Relaxed structures from a DFT study of an O vacancy near the interface of amorphous Al2O3 on amorphous In3GaZn2O8

They can include metastable forms and reference structures, such as a clean host or a free molecule. Learned potentials proposed many of the starting structures, and made any amorphous part.

A reaction's end (Al52Ga10H2In30O157Zn20), relaxed in r2SCAN:
271
Lattice="11 0 0 0 11 0 0 0 26.1985" pbc="T T T"
O 0.543 10.065 0.088
O 7.624 9.406 0.287
In 8.3 3.632 0.38
In 2.599 3.695 0.625
O 5.56 7.138 0.603
Zn 3.623 0.303 0.757
Zn 7.267 0.192 1.065
Ga 5.712 5.233 1.056
In 3.487 7.461 1.101
O 5.952 3.192 1.157
O 1.35 7.681 1.163
O 9.136 5.365 1.29
In 0.15 5.953 1.335
O 3.829 5.221 1.415
In 9.217 8.623 1.433
Zn 0.046 2.424 1.578
O 9.167 2.325 1.711
O 3.24 9.678 1.752
O 3.272 2.017 1.927
Zn 1.272 9.706 1.886
O 1.025 3.993 2.236
H 6.619 7.892 2.197
O 5.827 0.062 2.482
O 0.805 0.822 2.532
H 6.921 8.419 2.631
O 8.672 10.603 2.603
In 5.309 2.096 2.78
O 6.396 5.571 2.823
Zn 8.359 5.569 3.052
O 3.946 7.284 3.185
Ga 10.257 0.105 3.409
Zn 4.131 5.165 3.411
Ga 2.289 1.542 3.468
O 0.437 6.527 3.522
Zn 8.842 2.614 3.563
O 0.209 9.488 3.616
In 4.202 9.487 3.605
O 7.102 1.968 3.966
Ga 10.12 7.809 3.991
O 4.661 3.49 4.207
O 9.447 4.332 4.162
Zn 2.244 7.12 4.213
O 3.462 0.379 4.319
In 0.613 4.442 4.287
In 7.165 10.709 4.265
O 8.462 7.037 4.51
O 10.001 1.4 4.646
In 6.276 6.914 4.601
O 5.948 9.006 4.588
O 2.6 5.294 4.767
O 1.707 2.596 4.869
O 2.812 8.702 5.213
Zn 1.07 9.509 5.392
In 6.247 2.915 5.63
O 6.881 5.028 5.721
O 8.719 10.109 5.67
O 10.704 8.072 5.82
Zn 4.263 0.545 6.067
O 6.296 0.572 6.056
In 3.05 3.928 6.21
In 8.988 4.793 6.181
O 0.164 4.857 6.324
O 4.989 6.811 6.264
In 9.136 0.99 6.527
Zn 1.08 1.623 6.488
O 4.447 2.422 6.623
O 8.046 2.898 6.785
In 8.872 8.428 6.945
O 0.97 10.688 6.875
Zn 0.364 6.605 6.994
In 3.838 8.265 7.08
Zn 5.818 5.444 7.332
O 10.518 2.159 7.44
O 9.266 6.398 7.583
O 4.234 10.299 7.6
O 2.067 2.808 7.737
O 1.723 7.788 7.84
O 7.078 8.691 7.966
In 6.389 10.742 8.01
O 4.107 4.708 8.103
Ga 0.885 9.485 8.234
O 8.337 0.51 8.435
In 3.947 2.541 8.703
O 10.13 9.09 8.772
O 5.902 1.691 8.935
In 7.729 2.751 8.886
O 6.78 4.803 8.932
In 0.344 3.029 9.098
Zn 8.583 5.595 9.244
O 4.305 8.026 9.213
O 9.397 3.855 9.713
Zn 2.255 7.489 9.786
O 1.763 9.647 9.85
In 6.505 8.139 9.901
In 3.91 10.095 9.86
O 3.227 1.062 9.995
In 4.773 5.192 10.062
O 6.042 10.181 10.183
In 9.203 0.079 10.255
O 10.822 1.323 10.324
Ga 10.13 8.032 10.347
O 1.805 3.74 10.391
O 8.47 7.192 10.395
O 0.505 6.888 10.604
Zn 1.464 0.443 10.657
O 4.593 3.239 10.729
Zn 5.896 1.629 10.931
O 7.908 1.679 10.912
O 3.172 6.315 11.057
O 5.98 6.487 11.15
O 9.836 9.5 11.52
Ga 2.962 2.759 11.575
In 1.407 5.315 11.848
In 9.198 2.971 11.871
O 3.718 9.527 11.997
Zn 7.842 6.4 12.143
O 2.072 1.294 12.311
In 4.464 7.471 12.303
O 10.833 3.994 12.429
O 7.928 4.545 12.596
O 5.282 1.215 12.698
O 6.231 8.556 12.684
O 2.885 4.093 12.85
Zn 5.509 10.333 12.789
O 9.998 1.378 13.273
Ga 9.918 8.957 13.306
O 8.695 7.563 13.489
Ga 0.813 1.433 13.601
In 2.45 9.475 13.639
O 0.623 8.377 13.715
O 0.899 5.665 14.014
O 3.381 7.531 14.007
Ga 5.888 2.042 14.199
O 5.672 3.888 14.24
Al 10.954 4.22 14.157
Al 7.514 4.217 14.281
O 7.702 2.412 14.443
Zn 3.838 4.473 14.374
In 7.13 8.509 14.581
O 1.308 10.952 14.576
O 0.926 2.874 14.731
O 6.361 10.465 14.664
O 9.412 9.92 14.821
Al 0.755 7.095 14.942
O 9.433 4.493 15.017
In 9.139 1.074 15.204
O 7.273 5.708 15.345
O 3.071 9.398 15.708
O 10.208 7.256 15.849
O 5.252 1.574 15.929
O 4.048 5.776 15.895
Al 8.968 5.971 15.941
Al 3.64 7.646 15.851
O 5.618 7.691 15.934
O 1.921 6.897 16.218
Al 6.153 0.067 16.288
O 3.014 3.53 16.271
Al 9.771 8.962 16.314
Al 1.828 10.532 16.268
Al 5.766 5.864 16.389
Al 1.232 2.643 16.494
O 8.082 8.466 16.618
O 10.389 2.062 16.68
Al 2.375 5.2 16.682
O 7.837 0.397 16.79
O 2.07 1.149 16.877
O 0.293 9.728 16.935
Al 4.544 2.875 16.953
O 0.65 4.321 17.02
O 5.738 4.19 17.215
Al 9.78 3.582 17.39
O 5.503 9.856 17.391
O 8.888 5.165 17.518
Al 6.539 8.286 17.488
O 8.04 2.888 17.824
O 3.864 7.768 17.857
O 6.617 6.425 17.959
Al 7.267 4.464 18.109
O 2.603 10.269 18.216
Al 7.928 1.232 18.345
O 2.555 5.314 18.434
Al 4.099 9.419 18.353
O 4.217 2.047 18.457
Al 2.553 1.144 18.716
Al 0.843 9.637 18.674
O 1.438 2.589 18.799
Al 2.715 6.975 18.937
Al 1.116 4.386 19.076
O 1.33 8.01 19.136
O 6.479 0.623 19.168
O 10.201 3.501 19.177
O 6.834 8.575 19.242
O 10.158 9.115 19.272
O 9.338 0.898 19.371
O 0.04 5.763 19.434
Al 10.898 1.866 19.543
O 0.803 0.225 19.559
Al 7.219 6.841 19.682
O 7.499 4.773 19.86
Al 10.669 7.454 19.889
Al 5.089 1.578 19.971
Al 9.434 5.053 19.955
O 8.93 6.831 20.022
O 4.544 9.399 20.142
Al 6.392 10.029 20.296
Al 9.493 10.372 20.277
O 3.369 0.91 20.41
O 3.437 6.811 20.535
O 1.857 4.332 20.877
O 5.941 6.437 20.867
O 5.934 2.88 20.957
O 7.983 10.236 21.085
O 0.461 1.917 21.275
Al 6.145 4.686 21.318
Al 4.826 7.8 21.294
O 5.597 0.416 21.403
Al 0.974 0.203 21.48
O 2.097 9.833 21.535
Al 3.807 10.511 21.493
O 9.825 4.637 21.627
Al 2.953 5.52 21.628
O 0.17 7.444 21.591
O 10.431 10.419 21.747
O 6.162 8.825 21.969
Al 1.4 3.116 22.068
O 4.381 4.609 22.19
Al 6.514 1.753 22.294
Al 1.704 8.162 22.382
Al 0.105 5.78 22.502
O 3.628 8.27 22.588
Al 7.56 9.571 22.662
O 8.179 2.288 22.771
O 7.179 4.863 22.835
O 1.889 6.306 22.792
O 2.804 2.465 22.986
Al 8.827 4.119 23.01
O 0.631 4.048 23.3
O 4.006 10.922 23.301
O 1.079 0.429 23.428
Al 10.449 9.982 23.44
Al 4.179 3.45 23.524
O 8.977 8.902 23.471
O 7.062 0.06 23.628
O 5.605 2.4 23.698
O 9.808 5.946 23.712
O 0.731 8.78 23.837
Al 2.704 0.92 23.872
O 4.995 6.411 24.089
Al 6.556 5.766 24.249
Al 4.131 7.882 24.217
Al 8.424 1.316 24.279
Al 9.253 7.402 24.436
Al 5.416 10.787 24.391
O 9.855 0.314 24.541
O 9.337 3.539 24.674
O 7.55 7.122 24.84
O 5.376 9.078 24.819
Al 0.09 3.808 24.926
Al 0.584 0.596 25.326
O 4.05 3.42 25.302
O 2.806 8.03 25.344
O 2.409 0.799 25.553
Al 5.7 2.52 25.628
O 6.628 4.641 25.616
Al 1.002 8.41 25.621
O 7.491 1.78 25.72
O 5.181 0.754 25.841
O 0.404 2.306 25.84
O 10.282 7.7 25.829
Al 6.544 8.211 25.826
O 1.038 4.902 25.925

A reaction's end (Al52Ga10H2In30O157Zn20), relaxed in r2SCAN:
271
Lattice="11 0 0 0 11 0 0 0 26.1985" pbc="T T T"
O 0.334 10.08 0.229
In 8.214 3.605 0.305
O 7.472 9.423 0.329
In 2.489 3.665 0.62
O 5.503 7.05 0.618
Zn 6.841 0.229 0.828
Zn 3.568 0.336 0.792
Ga 5.56 5.103 0.902
O 5.8 3.018 0.974
In 3.416 7.404 1.116
In 9.371 9.185 1.147
O 9.076 5.369 1.171
O 1.245 7.681 1.183
O 3.707 5.189 1.363
In 0.074 5.91 1.438
Zn 10.979 2.336 1.629
O 9.098 2.376 1.663
O 3.221 9.67 1.746
O 3.235 2.018 1.938
Zn 1.294 9.767 1.989
O 0.922 3.96 2.269
O 5.777 0.174 2.457
O 0.792 0.785 2.629
O 6.215 4.99 2.621
H 9.558 7.941 2.566
O 8.836 10.626 2.604
In 5.326 2.249 2.78
Zn 8.07 5.572 2.82
H 7.363 7.11 3.024
O 3.962 7.291 3.146
Zn 4.317 5.226 3.414
Ga 2.3 1.526 3.502
Zn 8.844 2.815 3.501
O 0.482 6.552 3.596
In 4.26 9.477 3.569
Ga 10.259 0.08 3.704
O 0.277 9.475 3.711
O 7.134 2.052 3.925
O 9.362 4.594 4.048
Ga 10.268 7.83 4.246
In 7.241 10.831 4.158
O 4.626 3.474 4.315
In 0.617 4.44 4.317
Zn 2.326 7.105 4.266
O 3.434 0.321 4.36
O 6.063 9.153 4.47
O 10.02 1.649 4.598
O 2.657 5.286 4.741
In 6.579 7.132 4.697
O 1.746 2.596 4.894
O 8.696 7.316 5.18
O 2.991 8.659 5.241
Zn 1.324 9.581 5.4
O 8.994 10.283 5.481
O 6.899 5.093 5.646
In 6.328 2.947 5.651
Zn 4.372 0.53 6.047
O 6.46 0.623 6.044
O 10.996 8.194 6.003
In 3.181 3.876 6.109
In 8.993 5.072 6.116
O 0.133 4.902 6.296
O 5.28 7.021 6.329
In 9.144 1.166 6.469
Zn 1.216 1.625 6.557
O 4.542 2.378 6.663
O 8.142 3.061 6.784
O 1.316 10.709 6.915
In 9.027 8.54 6.957
Zn 0.466 6.598 7.104
In 3.945 8.293 7.15
Zn 5.912 5.504 7.312
O 10.644 2.011 7.532
O 4.365 10.334 7.617
O 2.142 2.926 7.722
O 9.459 6.486 7.721
O 1.872 7.779 7.923
O 7.274 8.832 8.043
In 6.467 10.823 8.039
O 4.224 4.766 8.06
Ga 1.014 9.492 8.226
O 8.406 0.601 8.382
In 4.004 2.612 8.71
O 10.249 9.21 8.815
O 5.973 1.768 8.938
In 7.8 2.824 8.882
O 6.88 4.873 8.924
In 0.412 3.067 9.101
Zn 8.689 5.639 9.279
O 4.441 8.082 9.277
O 9.481 3.884 9.722
Zn 2.337 7.535 9.854
O 1.858 9.685 9.869
In 3.986 10.16 9.881
O 3.271 1.129 10.004
In 4.875 5.243 10.039
In 6.613 8.226 9.959
In 9.308 0.109 10.172
O 6.101 10.274 10.225
O 10.879 1.395 10.402
O 1.87 3.769 10.392
O 8.549 7.243 10.434
Ga 10.206 8.082 10.36
O 0.577 6.94 10.649
Zn 1.513 0.469 10.671
O 4.658 3.296 10.729
Zn 5.983 1.671 10.93
O 7.983 1.688 10.882
O 3.248 6.323 11.069
O 6.063 6.517 11.165
O 9.892 9.55 11.527
Ga 3.028 2.766 11.564
In 9.279 2.958 11.847
In 1.463 5.328 11.855
O 3.755 9.554 12.015
Zn 7.908 6.382 12.142
O 2.123 1.312 12.331
In 4.527 7.502 12.295
O 10.876 4.026 12.427
O 7.974 4.524 12.585
O 6.288 8.61 12.643
O 5.311 1.262 12.682
Zn 5.539 10.378 12.768
O 2.902 4.081 12.86
O 10.023 1.406 13.298
Ga 9.931 8.976 13.299
O 8.717 7.57 13.498
Ga 0.844 1.446 13.601
In 2.466 9.469 13.635
O 0.629 8.381 13.737
O 0.934 5.664 14.046
O 3.422 7.532 13.996
Ga 5.887 2.074 14.199
O 5.689 3.919 14.236
Al 10.97 4.229 14.155
Al 7.543 4.219 14.268
Zn 3.861 4.527 14.348
O 7.698 2.419 14.475
In 7.137 8.517 14.565
O 1.31 10.945 14.565
O 6.334 10.454 14.66
O 0.916 2.876 14.752
O 9.398 9.925 14.819
O 9.443 4.502 15.008
Al 0.746 7.098 14.957
In 9.139 1.079 15.206
O 7.28 5.71 15.34
O 3.057 9.385 15.716
Al 3.638 7.639 15.843
O 5.229 1.578 15.914
O 4.04 5.768 15.897
Al 8.968 5.965 15.943
O 10.201 7.254 15.866
O 5.613 7.683 15.925
O 1.919 6.898 16.229
Al 6.125 0.065 16.274
O 2.982 3.527 16.293
Al 9.749 8.959 16.307
Al 1.804 10.52 16.256
Al 5.765 5.853 16.372
Al 1.21 2.641 16.51
O 8.064 8.47 16.619
O 10.37 2.054 16.708
Al 2.36 5.196 16.683
O 7.808 0.394 16.781
O 2.042 1.135 16.872
Al 4.52 2.874 16.938
O 0.268 9.724 16.931
O 0.616 4.316 17.053
O 5.722 4.181 17.208
Al 9.758 3.576 17.409
O 5.476 9.852 17.385
O 8.868 5.155 17.518
Al 6.518 8.279 17.475
O 8.017 2.879 17.837
O 3.849 7.752 17.858
O 6.603 6.412 17.954
Al 7.247 4.457 18.102
O 2.567 10.254 18.216
Al 7.891 1.219 18.336
Al 4.066 9.407 18.334
O 4.184 2.032 18.432
O 2.52 5.306 18.441
Al 2.519 1.131 18.694
Al 0.807 9.617 18.667
O 1.397 2.567 18.799
Al 2.683 6.968 18.927
Al 1.074 4.374 19.07
O 1.294 7.995 19.143
O 6.444 0.6 19.166
O 10.162 3.492 19.207
O 6.794 8.556 19.236
O 10.119 9.089 19.267
O 9.291 0.877 19.371
Al 10.853 1.844 19.53
O -0.001 5.748 19.473
O 0.753 0.2 19.562
Al 7.181 6.825 19.68
Al 5.043 1.549 19.932
O 7.465 4.755 19.862
Al 10.636 7.441 19.913
Al 9.397 5.041 19.998
O 8.887 6.818 20.059
O 4.494 9.374 20.137
Al 6.343 10.001 20.281
Al 9.441 10.344 20.262
O 3.331 0.889 20.377
O 3.389 6.793 20.532
O 5.888 2.849 20.915
O 1.8 4.301 20.873
O 5.89 6.411 20.857
O 7.932 10.195 21.075
O 0.384 1.893 21.275
Al 6.085 4.656 21.28
Al 4.769 7.772 21.293
O 5.536 0.377 21.388
Al 0.904 0.181 21.465
Al 3.745 10.496 21.464
Al 2.898 5.493 21.608
O 0.137 7.438 21.619
O 2.041 9.823 21.552
O 9.752 4.637 21.696
O 10.369 10.386 21.742
O 6.108 8.781 21.968
Al 1.338 3.086 22.062
O 4.317 4.553 22.145
Al 6.425 1.714 22.239
Al 1.668 8.142 22.406
Al 0.084 5.768 22.56
O 3.578 8.237 22.604
Al 7.528 9.492 22.638
O 8.106 2.166 22.727
O 7.131 4.794 22.795
O 1.87 6.287 22.796
O 2.729 2.367 22.941
Al 8.713 3.927 22.944
O 0.631 4.03 23.315
O 3.925 10.869 23.279
O 0.966 0.395 23.445
Al 10.422 9.952 23.432
Al 4.078 3.392 23.469
O 8.947 8.862 23.462
O 5.521 2.354 23.633
O 6.995 10.947 23.626
Al 2.611 0.845 23.877
O 9.957 6.001 23.872
O 0.703 8.774 23.893
O 4.925 6.324 24.062
Al 8.316 1.176 24.239
Al 6.508 5.726 24.197
Al 4.056 7.788 24.23
Al 5.333 10.643 24.328
Al 9.202 7.393 24.478
O 9.77 0.24 24.576
O 9.273 3.518 24.608
O 7.489 7.087 24.82
O 5.309 8.969 24.832
Al 0.006 3.866 24.926
O 3.916 3.322 25.236
Al 0.48 0.6 25.351
O 2.735 7.978 25.368
Al 5.586 2.429 25.509
O 6.549 4.566 25.524
O 2.304 0.65 25.56
O 7.404 1.725 25.634
Al 0.941 8.382 25.671
O 5.113 0.638 25.768
O 0.365 2.323 25.844
O 10.142 7.839 25.893
Al 6.485 8.13 25.877
O 0.951 4.921 25.967

A reaction's end (Al52Ga10H2In30O157Zn20), relaxed in r2SCAN:
271
Lattice="11 0 0 0 11 0 0 0 26.1985" pbc="T T T"
O 0.541 10.064 0.088
O 7.622 9.405 0.289
In 8.298 3.632 0.381
In 2.599 3.695 0.625
O 5.56 7.139 0.603
Zn 3.622 0.302 0.757
Zn 7.263 0.192 1.063
Ga 5.712 5.234 1.056
In 3.487 7.461 1.101
O 5.952 3.192 1.157
O 1.35 7.681 1.163
O 9.135 5.366 1.29
In 0.149 5.954 1.335
O 3.829 5.221 1.415
In 9.217 8.624 1.432
Zn 0.046 2.425 1.578
O 9.168 2.325 1.711
O 3.239 9.678 1.752
O 3.272 2.017 1.927
Zn 1.271 9.706 1.886
O 1.025 3.994 2.236
H 6.615 7.891 2.197
O 5.824 0.062 2.482
O 0.805 0.821 2.532
H 6.922 8.415 2.633
O 8.67 10.604 2.603
In 5.308 2.096 2.78
O 6.395 5.571 2.824
Zn 8.358 5.568 3.052
O 3.946 7.285 3.185
Ga 10.255 0.105 3.409
Zn 4.131 5.165 3.41
Ga 2.288 1.543 3.468
O 0.437 6.528 3.522
Zn 8.842 2.614 3.563
O 0.208 9.488 3.616
In 4.202 9.488 3.604
O 7.102 1.969 3.965
Ga 10.12 7.81 3.992
O 4.661 3.491 4.208
O 9.447 4.332 4.162
Zn 2.244 7.121 4.213
O 3.462 0.38 4.319
In 0.613 4.443 4.288
In 7.165 10.71 4.264
O 8.462 7.037 4.51
O 10.001 1.4 4.646
In 6.275 6.914 4.6
O 5.948 9.006 4.589
O 2.6 5.295 4.767
O 1.707 2.597 4.868
O 2.812 8.703 5.212
Zn 1.07 9.509 5.391
In 6.248 2.915 5.63
O 6.881 5.029 5.721
O 8.719 10.108 5.669
O 10.704 8.073 5.821
Zn 4.263 0.545 6.067
O 6.297 0.572 6.055
In 3.052 3.927 6.208
In 8.988 4.795 6.18
O 0.163 4.858 6.325
O 4.99 6.812 6.264
In 9.136 0.99 6.526
Zn 1.081 1.624 6.487
O 4.448 2.422 6.624
O 8.047 2.898 6.784
In 8.873 8.43 6.946
O 0.971 10.688 6.874
Zn 0.364 6.606 6.994
In 3.838 8.267 7.079
Zn 5.818 5.445 7.331
O 10.519 2.158 7.44
O 9.265 6.399 7.583
O 4.234 10.3 7.599
O 2.068 2.809 7.735
O 1.723 7.789 7.84
O 7.078 8.691 7.967
In 6.389 10.743 8.01
O 4.107 4.708 8.102
Ga 0.885 9.486 8.234
O 8.337 0.51 8.434
In 3.947 2.542 8.703
O 10.13 9.092 8.772
O 5.902 1.691 8.935
In 7.73 2.751 8.885
O 6.781 4.803 8.931
In 0.344 3.03 9.097
Zn 8.583 5.596 9.243
O 4.305 8.027 9.213
O 9.398 3.856 9.711
Zn 2.256 7.49 9.785
O 1.762 9.648 9.849
In 6.505 8.14 9.902
In 3.91 10.096 9.86
O 3.227 1.063 9.994
In 4.774 5.192 10.062
O 6.041 10.182 10.183
In 9.204 0.079 10.254
O 10.821 1.324 10.324
Ga 10.131 8.032 10.347
O 1.806 3.74 10.39
O 8.471 7.193 10.395
O 0.506 6.889 10.602
Zn 1.464 0.444 10.657
O 4.593 3.239 10.729
Zn 5.896 1.629 10.931
O 7.909 1.679 10.911
O 3.173 6.316 11.056
O 5.98 6.487 11.15
O 9.837 9.501 11.52
Ga 2.963 2.759 11.575
In 1.408 5.316 11.847
In 9.199 2.971 11.87
O 3.718 9.527 11.997
Zn 7.843 6.4 12.143
O 2.072 1.295 12.311
In 4.464 7.471 12.303
O 10.834 3.994 12.427
O 7.927 4.545 12.593
O 5.282 1.215 12.698
O 6.231 8.557 12.683
O 2.885 4.093 12.85
Zn 5.509 10.333 12.789
O 9.998 1.379 13.273
Ga 9.918 8.957 13.306
O 8.695 7.564 13.489
Ga 0.813 1.433 13.601
In 2.45 9.475 13.64
O 0.623 8.377 13.715
O 0.899 5.666 14.013
O 3.381 7.531 14.007
Ga 5.887 2.042 14.199
O 5.671 3.888 14.238
Al 10.955 4.22 14.155
Al 7.514 4.217 14.279
O 7.701 2.412 14.443
Zn 3.838 4.474 14.374
In 7.13 8.509 14.581
O 1.308 10.952 14.577
O 0.926 2.874 14.731
O 6.361 10.464 14.664
O 9.412 9.921 14.821
Al 0.755 7.095 14.941
O 9.433 4.495 15.012
In 9.138 1.074 15.204
O 7.272 5.707 15.345
O 3.071 9.397 15.708
O 10.208 7.256 15.848
O 5.251 1.574 15.929
O 4.048 5.775 15.895
Al 8.969 5.97 15.939
Al 3.639 7.646 15.851
O 5.618 7.691 15.934
O 1.921 6.896 16.218
Al 6.152 0.067 16.288
O 3.013 3.529 16.271
Al 9.77 8.961 16.313
Al 1.828 10.531 16.268
Al 5.766 5.863 16.389
Al 1.231 2.643 16.494
O 8.082 8.466 16.618
O 10.389 2.062 16.679
Al 2.374 5.2 16.683
O 7.836 0.397 16.789
O 2.069 1.149 16.878
O 0.293 9.727 16.935
Al 4.544 2.874 16.954
O 0.649 4.32 17.02
O 5.738 4.19 17.215
Al 9.78 3.581 17.392
O 5.502 9.855 17.391
O 8.888 5.164 17.516
Al 6.539 8.286 17.488
O 8.04 2.888 17.826
O 3.863 7.767 17.857
O 6.617 6.425 17.959
Al 7.267 4.463 18.108
O 2.603 10.269 18.216
Al 7.927 1.231 18.346
O 2.555 5.314 18.434
Al 4.099 9.419 18.353
O 4.217 2.047 18.457
Al 2.552 1.144 18.717
Al 0.843 9.636 18.674
O 1.438 2.589 18.799
Al 2.715 6.974 18.937
Al 1.116 4.386 19.077
O 1.33 8.009 19.137
O 6.478 0.622 19.169
O 10.201 3.501 19.178
O 6.834 8.575 19.242
O 10.158 9.115 19.273
O 9.337 0.898 19.371
O 0.04 5.763 19.434
Al 10.897 1.866 19.544
O 0.804 0.225 19.56
Al 7.219 6.841 19.682
O 7.499 4.773 19.86
Al 10.669 7.453 19.89
Al 5.089 1.577 19.972
Al 9.433 5.052 19.956
O 8.929 6.831 20.022
O 4.544 9.399 20.142
Al 6.391 10.028 20.296
Al 9.492 10.372 20.277
O 3.368 0.91 20.41
O 3.436 6.81 20.535
O 1.857 4.332 20.878
O 5.941 6.437 20.867
O 5.934 2.88 20.958
O 7.982 10.236 21.085
O 0.461 1.917 21.275
Al 6.145 4.686 21.318
Al 4.826 7.8 21.294
O 5.596 0.415 21.403
Al 0.974 0.203 21.481
O 2.097 9.832 21.535
Al 3.807 10.51 21.493
O 9.825 4.637 21.627
Al 2.953 5.52 21.63
O 0.169 7.443 21.592
O 10.431 10.418 21.748
O 6.161 8.825 21.97
Al 1.4 3.116 22.069
O 4.381 4.609 22.192
Al 6.514 1.752 22.294
Al 1.704 8.162 22.382
Al 0.104 5.78 22.503
O 3.628 8.27 22.588
Al 7.56 9.572 22.663
O 8.178 2.289 22.77
O 7.178 4.863 22.835
O 1.888 6.306 22.793
O 2.804 2.464 22.986
Al 8.827 4.12 23.011
O 0.63 4.047 23.301
O 4.006 10.922 23.302
O 1.08 0.43 23.428
Al 10.448 9.981 23.44
Al 4.179 3.449 23.525
O 8.976 8.901 23.471
O 7.062 0.062 23.627
O 5.605 2.399 23.7
O 9.806 5.943 23.713
O 0.731 8.78 23.837
Al 2.704 0.919 23.872
O 4.995 6.412 24.091
Al 6.555 5.766 24.249
Al 4.13 7.883 24.217
Al 8.426 1.322 24.279
Al 9.253 7.401 24.435
Al 5.416 10.789 24.391
O 9.855 0.315 24.541
O 9.336 3.534 24.675
O 7.55 7.122 24.84
O 5.376 9.079 24.819
Al 0.089 3.807 24.927
Al 0.584 0.596 25.326
O 4.05 3.42 25.302
O 2.806 8.031 25.344
O 2.409 0.797 25.553
Al 5.699 2.519 25.629
O 6.628 4.642 25.617
Al 1.001 8.41 25.621
O 7.49 1.78 25.721
O 5.181 0.753 25.843
O 0.406 2.306 25.841
O 10.282 7.699 25.828
Al 6.544 8.211 25.825
O 1.036 4.901 25.926
